Relaxed crystal structures

PdPt4 (Immm), relaxed in r2SCAN:
{"group": "Immm", "cell": {"a": 2.776, "b": 3.945, "c": 13.893}, "sites": [["Pd", "2a", 0, 0, 0], ["Pt", "4i", 0, 0, 0.2002], ["Pt", "4i", 0, 0, 0.4007]]}

PdPt4 (I4/m), relaxed in r2SCAN:
{"group": "I4/m", "cell": {"a": 6.214, "c": 3.937}, "sites": [["Pd", "2a", 0, 0, 0], ["Pt", "8h", 0.1989, 0.3981, 0]]}

PdPt4 (Immm), relaxed in PBEsol:
{"group": "Immm", "cell": {"a": 2.761, "b": 3.913, "c": 13.802}, "sites": [["Pd", "2a", 0, 0, 0], ["Pt", "4i", 0, 0, 0.2001], ["Pt", "4i", 0, 0, 0.4007]]}

OsPt4 (R-3m), relaxed in r2SCAN:
{"group": "R-3m", "cell": {"a": 2.768, "c": 33.935}, "sites": [["Os", "3a", 0, 0, 0], ["Pt", "6c", 0, 0, 0.201], ["Pt", "6c", 0, 0, 0.3972]]}
